Relaxed point defects in SeS3P2Br2Zn8 (P1)

Each is one defect in a periodic cell, named by the atoms that it adds and removes. Nearby atoms may have rearranged, and its site needn't be the most stable one. Unless it was free, the lattice is the bulk crystal's, which may come from another functional.

One Br vacancy (Br7P8S12Se4Zn32, charge +1), relaxed in r2SCAN:
63
Lattice="7.9221 6.7919 -6.461 7.9231 -6.7879 6.4666 7.9186 -6.8001 -6.4738" pbc="T T T"
Zn 16.099 -0.951 -10.498
Br 13.828 -2.28 -9.658
S 17.863 -2.241 -9.702
Zn 10.007 -2.028 -7.395
Zn 17.949 -2.029 -7.393
Zn 12.123 0.95 -7.41
Zn 10.033 4.742 -7.39
Zn 13.735 -2.326 -6.918
S 13.83 -4.601 -6.49
Br 9.906 -4.533 -6.481
Br 17.833 -4.534 -6.473
Se 7.917 -1.199 -6.458
Se 15.847 -1.199 -6.455
P 11.872 -1.114 -6.461
Br 9.909 2.258 -6.474
Se 7.935 5.588 -6.46
Zn 11.419 -0.795 -4.267
Zn 11.652 -7.762 -4.2
Zn 19.564 -7.728 -4.203
Zn 13.9 -5.098 -4.246
Zn 5.988 -4.831 -4.163
Zn 16.347 -0.816 -4.128
Zn 5.983 1.938 -4.117
Zn 16.087 -7.744 -4.019
Zn 8.121 -0.984 -4.024
Zn 9.846 -4.508 -3.802
Zn 17.775 -4.513 -3.809
Zn 9.83 2.303 -3.75
S 19.798 -5.595 -3.258
Br 13.84 -9.075 -3.23
S 17.867 -9.03 -3.24
P 7.925 -5.624 -3.249
S 11.876 -5.6 -3.248
P 15.844 -5.602 -3.219
Br 5.923 -2.277 -3.216
S 9.944 -2.24 -3.23
S 17.906 -2.247 -3.242
P 7.928 1.147 -3.233
S 11.871 1.219 -3.238
Zn 15.605 -12.552 -0.964
Zn 7.695 -5.743 -0.983
Zn 7.706 1.021 -0.969
Zn 12.102 -5.847 -0.92
Zn 15.622 -5.745 -0.948
Zn 9.997 -2.041 -0.908
Zn 4.167 0.928 -0.948
Zn 12.127 0.959 -0.92
Zn 13.742 -9.104 -0.543
Zn 5.815 -2.311 -0.511
Zn 13.74 -2.317 -0.167
S 13.843 -11.36 -0.018
P 11.885 -7.914 -0.003
S 5.922 -4.571 -0.017
S 13.838 -4.583 0.019
Br 9.909 -4.525 0.001
Se 7.916 -1.198 0.032
P 3.954 -1.121 0.007
P 11.86 -1.107 -0.009
Zn 11.72 -7.753 2.27
Zn 5.981 -4.815 2.294
Zn 9.844 -4.498 2.722
P 7.902 -5.618 3.241
S 11.868 -5.604 3.213

One Br vacancy (Br7P8S12Se4Zn32, charge -1), relaxed in r2SCAN:
63
Lattice="7.9221 6.7919 -6.461 7.9231 -6.7879 6.4666 7.9186 -6.8001 -6.4738" pbc="T T T"
Zn 16.056 -0.981 -10.487
Br 13.875 -2.286 -9.696
S 17.866 -2.249 -9.728
Zn 17.982 -2.022 -7.415
Zn 12.061 0.874 -7.401
Zn 10.039 4.864 -7.395
Zn 11.474 -5.283 -7.202
Zn 10.392 -2.97 -7.237
Zn 13.799 -2.286 -6.847
S 13.816 -4.554 -6.466
Br 17.837 -4.522 -6.478
Se 8.113 -1.38 -6.511
P 11.834 -1.207 -6.505
Se 15.898 -1.12 -6.477
Br 9.922 2.306 -6.464
Zn 11.611 -7.723 -4.269
Zn 19.579 -7.792 -4.197
Zn 5.986 -4.811 -4.167
Zn 13.949 -4.844 -4.182
Zn 11.695 -0.96 -4.245
Zn 8.153 -0.976 -4.126
Zn 5.96 1.939 -4.146
Zn 16.147 -7.792 -3.998
Zn 16.11 -0.94 -4.038
Zn 17.775 -4.524 -3.731
Zn 9.832 2.261 -3.742
Zn 9.879 -4.49 -3.534
Br 13.809 -9.064 -3.256
P 7.926 -5.625 -3.269
S 19.812 -5.623 -3.269
P 7.907 1.124 -3.252
S 11.879 1.179 -3.253
S 17.916 -9.059 -3.192
P 15.857 -5.665 -3.224
S 11.897 -5.6 -3.228
Br 5.904 -2.293 -3.232
Br 13.882 -2.285 -3.207
S 9.961 -2.211 -3.226
S 17.879 -2.235 -3.245
Zn 7.615 -5.67 -0.989
Zn 7.574 1.019 -0.989
Zn 12.17 -5.859 -0.913
Zn 15.692 -5.901 -0.949
Zn 9.998 -1.974 -0.91
Zn 12.096 0.958 -0.914
Zn 13.845 -9.051 -0.466
Zn 13.752 -2.347 -0.512
Zn 5.694 -2.142 -0.515
P 3.881 -0.802 -0.067
S 13.843 -11.352 -0.026
P 11.921 -7.928 -0.005
S 13.922 -4.608 -0.017
S 5.807 -4.487 -0.048
Br 9.905 -4.51 -0.05
Se 7.896 -1.189 0.035
Se 15.835 -1.156 0.01
P 11.897 -1.123 0.001
Zn 11.666 -7.704 2.261
Zn 5.97 -4.787 2.276
Zn 9.894 -4.483 2.704
P 7.925 -5.594 3.182
S 11.872 -5.599 3.211
Zn 7.614 -5.767 5.425

One S vacancy (Br8P8S11Se4Zn32, charge +2), relaxed in r2SCAN:
63
Lattice="7.9221 6.7919 -6.461 7.9231 -6.7879 6.4666 7.9186 -6.8001 -6.4738" pbc="T T T"
Zn 16.108 -0.997 -10.569
Br 13.839 -2.252 -9.706
S 17.817 -2.31 -9.667
Zn 15.654 -5.778 -7.439
Zn 10.003 -1.973 -7.433
Zn 17.9 -2.039 -7.351
Zn 12.117 0.962 -7.396
Zn 10.004 4.755 -7.42
Zn 12.12 -5.833 -7.346
Zn 13.736 -2.249 -7.068
Br 9.902 -4.512 -6.453
S 13.868 -4.516 -6.544
Se 15.836 -1.182 -6.454
P 11.868 -1.108 -6.501
Br 17.819 -4.53 -6.448
Br 9.91 2.276 -6.447
Zn 11.691 -8.415 -4.362
Zn 14.43 -4.495 -4.37
Zn 11.66 -0.913 -4.255
Zn 19.568 -7.753 -4.213
Zn 5.958 -4.901 -4.171
Zn 16.094 -7.776 -4.078
Zn 8.128 -0.935 -4.057
Zn 6 2.048 -4.053
Zn 9.303 -4.186 -4.001
Zn 16.104 -0.953 -4.033
Zn 17.803 -4.549 -3.719
Zn 9.845 2.211 -3.743
S 17.86 -9.04 -3.258
S 11.896 1.186 -3.26
Br 13.824 -9.095 -3.205
P 7.89 -5.711 -3.225
P 15.874 -5.689 -3.184
S 19.804 -5.631 -3.245
Br 5.937 -2.325 -3.248
Br 13.811 -2.322 -3.228
S 17.851 -2.271 -3.248
S 9.953 -2.185 -3.247
S 3.968 1.166 -3.211
P 7.909 1.152 -3.222
Zn 7.679 -5.746 -0.952
Zn 15.616 -5.731 -0.915
Zn 10.01 -1.975 -0.923
Zn 12.113 0.971 -0.937
Zn 5.842 -2.323 -0.607
Zn 13.763 -9.124 -0.49
Zn 13.726 -2.264 -0.494
Zn 12.081 -5.794 -0.216
P 3.972 -1.137 -0.054
S 13.845 -11.375 -0.011
P 11.869 -7.986 0.026
Se 15.834 -7.981 -0.003
S 5.924 -4.555 -0.018
Br 9.921 -4.505 -0.002
Se 7.91 -1.204 0.005
Se 15.854 -1.197 -0.016
P 11.868 -1.085 -0.008
S 13.891 -4.507 0.061
Zn 11.676 -7.803 2.321
Zn 6.006 -4.854 2.288
Zn 9.853 -4.515 2.793
P 7.923 -5.639 3.226
Zn 7.661 -5.766 5.478

One S vacancy (Br8P8S11Se4Zn32, charge -2), relaxed in r2SCAN:
63
Lattice="7.9221 6.7919 -6.461 7.9231 -6.7879 6.4666 7.9186 -6.8001 -6.4738" pbc="T T T"
Zn 16.084 -0.904 -10.488
Br 13.774 -2.271 -9.738
S 17.859 -2.165 -9.665
Zn 12.135 0.885 -7.467
Zn 12.038 -5.845 -7.356
Zn 10.029 -2.014 -7.446
Zn 17.961 -2.019 -7.34
Zn 10.013 4.748 -7.341
Zn 13.711 -2.364 -6.942
Br 9.907 -4.523 -6.529
Br 9.903 2.25 -6.471
S 13.812 -4.615 -6.424
Br 17.829 -4.523 -6.443
Se 15.825 -1.251 -6.442
P 11.879 -1.127 -6.441
Se 7.897 5.577 -6.427
Se 7.992 -1.209 -6.33
Zn 19.455 -7.813 -4.453
Zn 16.086 -7.783 -4.175
Zn 11.639 -7.658 -4.177
Zn 11.254 -0.706 -4.226
Zn 5.973 1.975 -4.153
Zn 5.979 -4.815 -4.086
Zn 13.859 -4.849 -4.065
Zn 16.021 -1.01 -4.005
Zn 8.878 -0.733 -3.939
Zn 17.746 -4.53 -3.732
Zn 9.818 2.36 -3.626
S 17.854 -9.074 -3.3
S 19.764 -5.699 -3.336
Br 13.905 -9.037 -3.208
P 15.834 -5.694 -3.249
P 7.929 -5.599 -3.202
S 11.826 -5.583 -3.176
Br 5.831 -2.335 -3.186
Br 13.832 -2.319 -3.243
S 17.842 -2.257 -3.203
S 3.971 1.146 -3.22
P 7.886 1.215 -3.196
S 11.926 1.399 -3.247
Zn 9.715 -4.119 -2.932
Zn 10.178 -2.04 -1.888
Zn 15.62 -5.834 -0.966
Zn 12.189 0.943 -0.973
Zn 15.661 -12.544 -0.938
Zn 12.122 -5.888 -0.892
Zn 7.657 -5.796 -0.941
Zn 7.647 0.988 -0.936
Zn 13.697 -2.312 -0.577
Zn 5.864 -2.259 -0.526
Zn 13.827 -9.117 -0.434
P 11.741 -1.177 -0.279
Se 8.04 -1.266 -0.129
S 13.87 -11.39 0.031
P 11.93 -7.959 0.039
S 5.892 -4.56 -0.03
S 13.858 -4.577 -0.012
P 3.957 -1.128 0.039
Br 9.897 -4.764 0.174
Zn 11.701 -7.806 2.315
Zn 6.027 -4.766 2.289
Zn 9.839 -4.589 2.731
P 7.888 -5.674 3.257

One S vacancy (Br8P8S11Se4Zn32, charge +1, atomic moments summing to 0.3 μB), relaxed in r2SCAN:
63
Lattice="7.9221 6.7919 -6.461 7.9231 -6.7879 6.4666 7.9186 -6.8001 -6.4738" pbc="T T T"
Zn 16.112 -0.996 -10.534
Br 13.836 -2.273 -9.7
S 17.873 -2.272 -9.701
Zn 15.628 -5.76 -7.432
Zn 10.017 -1.982 -7.413
Zn 17.897 -2.038 -7.39
Zn 12.125 0.961 -7.402
Zn 10.014 4.765 -7.394
Zn 13.727 -2.29 -7.032
Br 9.911 -4.52 -6.48
S 13.837 -4.55 -6.507
Br 17.818 -4.526 -6.46
Se 7.917 -1.197 -6.456
Se 15.831 -1.192 -6.455
P 11.877 -1.101 -6.475
Br 9.908 2.271 -6.458
Zn 11.702 -7.93 -4.229
Zn 19.572 -7.741 -4.204
Zn 5.984 -4.867 -4.161
Zn 14.028 -4.774 -4.23
Zn 11.673 -0.932 -4.212
Zn 5.999 2.007 -4.088
Zn 16.074 -7.778 -4.048
Zn 8.157 -0.97 -4.03
Zn 16.084 -0.971 -4.026
Zn 9.688 -4.42 -3.886
Zn 17.758 -4.529 -3.737
Zn 9.859 2.245 -3.748
S 19.795 -5.605 -3.253
Br 13.823 -9.089 -3.224
S 17.864 -9.035 -3.249
P 7.927 -5.683 -3.241
P 15.832 -5.672 -3.207
Br 5.929 -2.3 -3.232
Br 13.821 -2.334 -3.228
S 17.86 -2.255 -3.238
S 9.971 -2.24 -3.249
P 7.929 1.148 -3.225
S 11.895 1.191 -3.247
Zn 7.688 -5.754 -0.969
Zn 15.602 -5.748 -0.939
Zn 10.024 -1.986 -0.935
Zn 4.189 0.967 -0.92
Zn 12.115 0.971 -0.925
Zn 5.819 -2.307 -0.553
Zn 13.762 -9.115 -0.532
Zn 12.087 -5.81 -0.522
Zn 13.729 -2.279 -0.516
S 13.848 -11.363 -0.01
P 11.865 -7.974 -0.012
S 5.931 -4.556 -0.016
Br 9.926 -4.515 -0.014
S 13.868 -4.527 0.033
Se 7.921 -1.2 0.008
Se 15.847 -1.195 0
P 3.961 -1.103 -0.014
P 11.875 -1.091 0.002
Zn 11.666 -7.779 2.276
Zn 5.996 -4.831 2.301
Zn 9.848 -4.512 2.763
P 7.918 -5.641 3.223
S 11.882 -5.619 3.217
Zn 7.668 -5.762 5.483

One Se vacancy (Br8P8S12Se3Zn32, charge +2), relaxed in r2SCAN:
63
Lattice="7.9221 6.7919 -6.461 7.9231 -6.7879 6.4666 7.9186 -6.8001 -6.4738" pbc="T T T"
Zn 16.087 -0.995 -10.496
Br 13.822 -2.295 -9.673
S 17.881 -2.252 -9.696
Zn 10.449 -2.298 -7.573
Zn 15.622 -5.685 -7.415
Zn 17.932 -1.96 -7.391
Zn 12.118 0.963 -7.43
Zn 10.034 4.801 -7.412
Zn 13.735 -2.278 -6.964
Br 9.863 -4.485 -6.479
S 13.82 -4.543 -6.488
Br 17.858 -4.497 -6.486
Se 15.839 -1.189 -6.45
Se 7.941 5.587 -6.451
P 11.868 -1.059 -6.412
Br 9.887 2.264 -6.446
Zn 11.629 -7.74 -4.216
Zn 19.61 -7.74 -4.199
Zn 5.99 -4.879 -4.152
Zn 13.908 -4.815 -4.182
Zn 11.653 -0.975 -4.138
Zn 5.963 1.985 -4.119
Zn 16.08 -7.776 -3.979
Zn 16.091 -0.986 -4.031
Zn 17.786 -4.515 -3.815
Zn 9.843 -4.565 -3.727
Zn 9.88 2.279 -3.711
Zn 8.129 -1.008 -3.38
S 17.875 -9.088 -3.295
S 11.894 -5.606 -3.281
P 15.853 -5.628 -3.269
S 19.795 -5.603 -3.26
S 11.884 1.176 -3.25
Br 13.854 -9.096 -3.204
P 7.918 -5.669 -3.246
Br 5.951 -2.296 -3.242
S 9.967 -2.293 -3.195
Br 13.831 -2.3 -3.211
S 17.882 -2.26 -3.247
P 7.917 1.206 -3.238
Zn 15.64 -5.142 -1.106
Zn 7.682 -5.759 -0.978
Zn 12.132 -5.824 -0.996
Zn 4.217 0.935 -0.935
Zn 12.1 0.915 -0.939
Zn 10.022 -2.08 -0.849
Zn 13.29 -9.387 -0.748
Zn 5.826 -2.311 -0.461
Zn 13.739 -2.255 -0.515
S 13.863 -11.414 -0.017
P 11.894 -7.847 0.018
S 5.913 -4.572 -0.021
Br 9.917 -4.556 -0.013
S 13.801 -4.525 0.02
Se 7.925 -1.159 0.04
P 3.962 -1.112 0.002
P 11.867 -1.116 0.018
Zn 11.666 -7.76 2.293
Zn 5.992 -4.88 2.279
Zn 9.854 -4.576 2.657
P 7.922 -5.654 3.199
S 11.888 -5.619 3.216
Zn 7.698 -5.802 5.447

One Se vacancy (Br8P8S12Se3Zn32, charge -2), relaxed in r2SCAN:
63
Lattice="7.9221 6.7919 -6.461 7.9231 -6.7879 6.4666 7.9186 -6.8001 -6.4738" pbc="T T T"
Zn 16.101 -0.968 -10.488
Br 13.849 -2.328 -9.715
S 17.864 -2.277 -9.673
Zn 12.058 -5.793 -7.407
Zn 20.109 -5.847 -7.354
Zn 10.027 4.819 -7.393
Zn 18.074 -2.07 -7.347
Zn 9.555 -1.132 -7.288
Zn 12.143 0.934 -7.344
Zn 13.679 -2.291 -7.035
S 13.873 -4.569 -6.576
Br 17.845 -4.575 -6.509
P 11.772 -1.15 -6.488
Se 15.876 -1.236 -6.469
Br 9.893 -4.534 -6.448
Br 10.078 2.406 -6.449
Se 7.906 5.584 -6.44
Zn 7.983 -1.152 -4.582
Zn 11.677 -7.779 -4.176
Zn 19.475 -7.786 -4.223
Zn 13.887 -4.834 -4.241
Zn 11.639 -0.934 -4.214
Zn 6.029 1.873 -4.228
Zn 16.047 -7.732 -4.122
Zn 5.98 -4.885 -4.134
Zn 16.024 -0.939 -4.037
Zn 9.852 -4.498 -3.801
Zn 17.755 -4.529 -3.74
Zn 9.834 2.236 -3.749
P 7.958 0.956 -3.42
Br 13.835 -9.055 -3.275
P 15.797 -5.61 -3.305
S 9.888 -2.221 -3.336
S 17.78 -8.957 -3.156
S 19.777 -5.663 -3.239
P 7.939 -5.641 -3.21
S 11.885 -5.617 -3.249
Br 13.802 -2.277 -3.245
S 17.797 -2.228 -3.244
S 11.894 1.185 -3.21
Br 5.586 -2.452 -3.009
Zn 7.647 0.931 -1.151
Zn 15.881 -6.123 -1.014
Zn 10.024 -1.998 -1.038
Zn 15.631 -12.506 -0.902
Zn 12.24 -5.929 -0.938
Zn 7.752 -5.756 -0.935
Zn 13.754 -2.418 -0.488
Zn 5.762 -2.342 -0.467
S 14.022 -4.69 -0.092
Se 7.917 -1.233 -0.064
S 13.867 -11.312 0.039
P 12.058 -7.987 0.03
S 5.966 -4.599 0.044
Br 9.961 -4.529 0.007
P 11.895 -1.162 -0.018
P 3.947 -1.054 0.023
Zn 14.252 -8.876 0.424
Zn 11.587 -7.711 2.258
Zn 5.995 -4.754 2.385
Zn 9.818 -4.418 2.799
S 11.871 -5.558 3.197
P 7.919 -5.621 3.279

One Se vacancy (Br8P8S12Se3Zn32, charge +1, atomic moments summing to 0.3 μB), relaxed in r2SCAN:
63
Lattice="7.9221 6.7919 -6.461 7.9231 -6.7879 6.4666 7.9186 -6.8001 -6.4738" pbc="T T T"
Zn 16.093 -0.993 -10.495
Br 13.822 -2.297 -9.681
S 17.882 -2.257 -9.69
Zn 15.614 -5.733 -7.451
Zn 20.038 -5.83 -7.388
Zn 10.005 -2.07 -7.421
Zn 17.985 -2.002 -7.373
Zn 12.106 0.949 -7.415
Zn 10.013 4.779 -7.416
Zn 13.694 -2.296 -6.982
S 13.838 -4.561 -6.483
Br 9.882 -4.501 -6.472
Br 17.836 -4.523 -6.483
Se 15.842 -1.22 -6.466
P 11.805 -1.096 -6.452
Br 9.872 2.248 -6.466
Se 7.928 5.581 -6.449
Zn 11.65 -7.757 -4.21
Zn 19.578 -7.758 -4.198
Zn 5.999 -4.87 -4.181
Zn 13.912 -4.818 -4.162
Zn 11.645 -0.953 -4.174
Zn 5.95 1.985 -4.123
Zn 16.052 -7.798 -4.026
Zn 16.087 -0.981 -4.044
Zn 17.793 -4.519 -3.788
Zn 9.848 -4.57 -3.749
Zn 9.875 2.279 -3.727
Zn 8.136 -1.016 -3.635
P 15.861 -5.654 -3.275
S 11.894 -5.618 -3.264
S 19.809 -5.613 -3.261
S 17.888 -2.25 -3.259
P 7.915 1.187 -3.272
Br 13.862 -9.086 -3.231
S 17.845 -9.054 -3.247
P 7.916 -5.666 -3.24
Br 5.954 -2.292 -3.244
S 9.962 -2.29 -3.221
Br 13.822 -2.293 -3.217
S 11.882 1.18 -3.24
Zn 15.626 -5.453 -1.05
Zn 7.681 -5.776 -0.972
Zn 12.121 -5.842 -0.954
Zn 10.031 -2.054 -0.879
Zn 4.199 0.944 -0.917
Zn 13.846 -9.085 -0.568
Zn 5.818 -2.316 -0.487
Zn 13.738 -2.292 -0.512
S 13.871 -11.339 -0.025
P 11.971 -7.904 -0.006
S 5.914 -4.58 -0.014
S 13.828 -4.558 0.015
Br 9.912 -4.545 -0.001
Se 7.924 -1.181 0.003
P 3.947 -1.123 -0.004
P 11.885 -1.099 0.009
Zn 11.67 -7.732 2.255
Zn 5.993 -4.856 2.303
Zn 9.828 -4.536 2.709
P 7.914 -5.662 3.23
S 11.869 -5.606 3.227
Zn 7.692 -5.771 5.497

One P vacancy (Br8P7S12Se4Zn32, charge +3), relaxed in r2SCAN:
63
Lattice="7.9221 6.7919 -6.461 7.9231 -6.7879 6.4666 7.9186 -6.8001 -6.4738" pbc="T T T"
Zn 16.136 -0.937 -10.528
Br 13.808 -2.263 -9.683
S 17.862 -2.245 -9.701
Zn 9.404 -2.414 -7.62
Zn 12.032 1.701 -7.621
Zn 14.402 -2.69 -7.353
Zn 17.957 -1.97 -7.405
Zn 9.996 4.822 -7.418
Zn 19.995 -5.715 -7.288
S 13.801 -4.635 -6.484
Br 9.978 -4.48 -6.468
Br 17.8 -4.503 -6.484
Br 9.95 2.194 -6.452
Se 7.919 5.595 -6.451
Se 7.917 -1.128 -6.402
Se 15.841 -1.126 -6.431
Zn 11.659 -7.769 -4.205
Zn 19.557 -7.707 -4.244
Zn 13.909 -4.883 -4.151
Zn 6.031 -4.764 -4.18
Zn 5.984 1.896 -4.186
Zn 16.049 -7.761 -4.043
Zn 8.183 -0.966 -3.955
Zn 16.1 -0.949 -3.976
Zn 17.725 -4.476 -3.844
Zn 9.895 -4.57 -3.695
Zn 9.834 2.288 -3.673
S 17.889 -9.058 -3.303
P 7.926 -5.626 -3.276
S 11.904 -5.636 -3.255
P 15.857 -5.638 -3.262
S 19.788 -5.563 -3.333
Br 13.836 -2.282 -3.253
Br 13.852 -9.071 -3.218
Br 5.93 -2.279 -3.208
S 9.931 -2.289 -3.206
S 17.867 -2.243 -3.244
P 7.913 1.164 -3.226
S 11.891 1.264 -3.186
Zn 11.75 -0.976 -3.035
Zn 7.679 -5.722 -1.034
Zn 15.585 -5.718 -1.019
Zn 4.185 0.883 -1.01
Zn 7.684 0.966 -0.967
Zn 12.144 -5.853 -0.94
Zn 9.958 -2.129 -0.843
Zn 13.73 -9.09 -0.527
Zn 5.816 -2.302 -0.516
Zn 13.752 -2.309 -0.457
P 11.86 -1.089 -0.065
S 13.879 -11.334 -0.011
P 11.888 -7.898 0.001
S 5.928 -4.594 0.031
Br 9.908 -4.565 -0.006
S 13.849 -4.557 -0.01
Se 7.907 -1.227 0.031
P 3.943 -1.134 0.001
Zn 11.663 -7.765 2.26
Zn 6.002 -4.787 2.378
Zn 9.874 -4.56 2.647
P 7.937 -5.613 3.226
S 11.885 -5.619 3.181
Zn 7.647 -5.792 5.475

One P vacancy (Br8P7S12Se4Zn32, charge -3), relaxed in r2SCAN:
63
Lattice="7.9221 6.7919 -6.461 7.9231 -6.7879 6.4666 7.9186 -6.8001 -6.4738" pbc="T T T"
Zn 14.092 1.128 -10.577
S 17.708 -2.246 -9.701
Br 13.669 -2.391 -9.647
Zn 17.943 -1.925 -7.484
Zn 9.995 4.863 -7.478
Zn 15.611 -5.783 -7.398
Zn 10.003 -2.034 -7.374
Zn 12.108 0.928 -7.363
Zn 13.753 -2.303 -7.004
Br 9.9 -4.472 -6.675
Se 15.815 -1.05 -6.625
Br 9.953 2.274 -6.471
S 13.849 -4.572 -6.443
Br 17.833 -4.535 -6.44
Se 7.904 -1.197 -6.415
P 11.867 -1.138 -6.426
Zn 10.776 -7.162 -4.35
Zn 8.317 -6.704 -4.333
Zn 19.546 -7.808 -4.19
Zn 11.563 -1.057 -4.158
Zn 16.123 -0.941 -4.215
Zn 13.93 -4.82 -4.109
Zn 6.052 1.984 -4.058
Zn 16 -7.807 -3.986
Zn 8.141 -1.056 -3.951
Zn 17.796 -4.556 -3.774
Zn 9.882 2.328 -3.609
Br 13.859 -2.261 -3.254
S 17.86 -2.262 -3.31
S 11.907 1.138 -3.28
Br 13.901 -9.16 -3.224
S 17.822 -9.037 -3.222
P 15.868 -5.654 -3.221
S 19.781 -5.668 -3.223
S 9.877 -2.429 -3.222
S 4.014 1.114 -3.242
P 7.981 1.099 -3.191
S 12.008 -5.519 -3.06
Zn 9.631 -4.988 -3.108
Br 5.913 -2.284 -3.134
Zn 7.881 -5.493 -1.472
Zn 12.194 0.953 -0.96
Zn 15.696 -5.737 -0.938
Zn 10 -2.038 -0.941
Zn 4.159 0.965 -0.918
Zn 12.274 -5.885 -0.82
Zn 13.753 -9.186 -0.57
Zn 13.73 -2.298 -0.498
Zn 5.687 -2.275 -0.395
S 5.947 -4.557 -0.116
Se 15.822 -1.193 -0.069
S 13.887 -11.412 -0.007
P 11.911 -7.969 0.01
Se 7.888 -1.227 0.05
P 11.855 -1.091 -0.009
S 13.963 -4.548 0.075
P 3.841 -1.036 0.105
Br 10.228 -4.41 0.226
Zn 6.029 -4.838 2.206
Zn 11.768 -7.841 2.289
Zn 9.915 -4.524 2.75
P 7.956 -5.654 3.128
Zn 7.658 -5.779 5.377

One P vacancy (Br8P7S12Se4Zn32, charge -1), relaxed in r2SCAN:
63
Lattice="7.9221 6.7919 -6.461 7.9231 -6.7879 6.4666 7.9186 -6.8001 -6.4738" pbc="T T T"
Zn 16.051 -0.993 -10.469
Br 13.832 -2.254 -9.72
S 17.863 -2.26 -9.661
Zn 10.311 -1.132 -7.525
Zn 11.831 0.707 -7.453
Zn 15.532 -5.737 -7.391
Zn 10.011 4.815 -7.372
Zn 12.084 -5.822 -7.318
Zn 17.876 -2.046 -7.332
Br 17.811 -4.557 -6.489
Br 9.943 -4.516 -6.458
Se 8.01 -1.211 -6.477
S 13.783 -4.49 -6.415
Se 15.717 -1.235 -6.436
Br 9.775 2.38 -6.409
Se 7.93 5.66 -6.435
Zn 13.35 -2.12 -6.045
Zn 11.854 -1.159 -4.443
Zn 19.627 -7.734 -4.287
Zn 11.653 -7.777 -4.185
Zn 6.018 -4.843 -4.23
Zn 16.165 -7.802 -4.061
Zn 13.939 -4.93 -4.137
Zn 8.195 -0.937 -4.053
Zn 5.99 2.035 -4.088
Zn 16.169 -0.929 -4.044
Zn 9.853 -4.522 -3.812
Zn 17.784 -4.516 -3.776
Zn 9.838 2.262 -3.724
S 19.833 -5.575 -3.369
S 11.865 1.066 -3.383
P 7.929 -5.637 -3.25
S 10.009 -2.235 -3.342
Br 13.838 -9.113 -3.244
S 17.967 -8.992 -3.208
P 15.887 -5.696 -3.226
S 11.879 -5.629 -3.231
Br 5.956 -2.294 -3.238
S 17.921 -2.237 -3.227
S 3.97 1.18 -3.201
P 7.903 1.154 -3.187
Br 14.137 -2.424 -3.018
Zn 12.182 0.897 -1.056
Zn 15.674 -12.485 -0.986
Zn 7.588 -5.817 -1.002
Zn 10.01 -2.016 -1.016
Zn 12.059 -5.844 -0.899
Zn 15.582 -5.758 -0.944
Zn 13.76 -9.067 -0.568
Zn 5.775 -2.432 -0.53
Zn 13.774 -2.33 -0.467
S 13.841 -11.342 -0.087
S 5.719 -4.746 -0.081
P 11.879 -1.128 -0.08
P 11.861 -7.925 0.01
S 13.809 -4.598 0.04
Br 9.872 -4.519 -0.014
Se 7.89 -1.247 -0.01
P 3.984 -1.133 0.016
Zn 5.977 -4.923 2.242
Zn 11.711 -7.738 2.289
Zn 9.893 -4.464 2.775
P 7.946 -5.597 3.204

One P vacancy (Br8P7S12Se4Zn32, charge +2, atomic moments summing to 0.5 μB), relaxed in r2SCAN:
63
Lattice="7.9221 6.7919 -6.461 7.9231 -6.7879 6.4666 7.9186 -6.8001 -6.4738" pbc="T T T"
Zn 16.104 -0.947 -10.512
Br 13.82 -2.281 -9.695
S 17.857 -2.227 -9.699
Zn 12.01 1.961 -7.652
Zn 14.502 -2.772 -7.399
Zn 17.953 -1.953 -7.403
Zn 9.993 4.775 -7.415
Zn 20.009 -5.655 -7.308
S 13.778 -4.663 -6.477
Br 9.977 -4.522 -6.468
Br 17.797 -4.501 -6.483
Se 7.92 5.592 -6.451
Se 7.923 -1.123 -6.408
Se 15.843 -1.128 -6.435
Br 9.877 2.198 -6.412
Zn 19.606 -7.708 -4.312
Zn 11.663 -7.764 -4.206
Zn 6.001 -4.763 -4.161
Zn 5.989 1.912 -4.181
Zn 13.911 -4.884 -4.145
Zn 16.081 -7.773 -4.028
Zn 8.188 -0.966 -3.957
Zn 16.067 -0.973 -3.974
Zn 17.743 -4.482 -3.828
Zn 9.87 -4.566 -3.686
Zn 9.83 2.302 -3.665
S 17.906 -9.075 -3.315
P 7.905 -5.628 -3.267
P 15.864 -5.645 -3.266
S 19.786 -5.551 -3.305
Br 13.89 -2.336 -3.305
Br 13.854 -9.059 -3.21
S 11.892 -5.634 -3.249
Br 5.942 -2.262 -3.207
S 9.926 -2.296 -3.243
S 17.86 -2.239 -3.247
P 7.911 1.166 -3.213
S 11.88 1.298 -3.198
Zn 11.77 -0.975 -2.781
Zn 17.238 -9.274 -1.203
Zn 7.661 -5.726 -1.023
Zn 15.595 -5.714 -1.019
Zn 4.172 0.854 -1.013
Zn 7.663 0.954 -0.958
Zn 12.141 -5.855 -0.937
Zn 9.939 -2.14 -0.881
Zn 13.743 -9.074 -0.514
Zn 5.824 -2.31 -0.512
Zn 13.77 -2.317 -0.533
P 11.877 -1.079 -0.203
S 13.898 -11.318 0.001
P 11.889 -7.9 0.008
Br 9.918 -4.56 -0.007
S 13.845 -4.556 -0.015
P 3.936 -1.16 -0.001
Se 7.915 -1.231 0.038
S 5.948 -4.586 0.052
Zn 11.663 -7.77 2.269
Zn 5.994 -4.791 2.39
Zn 9.86 -4.562 2.658
P 7.929 -5.629 3.237
S 11.885 -5.621 3.18
Zn 7.679 -5.776 5.494
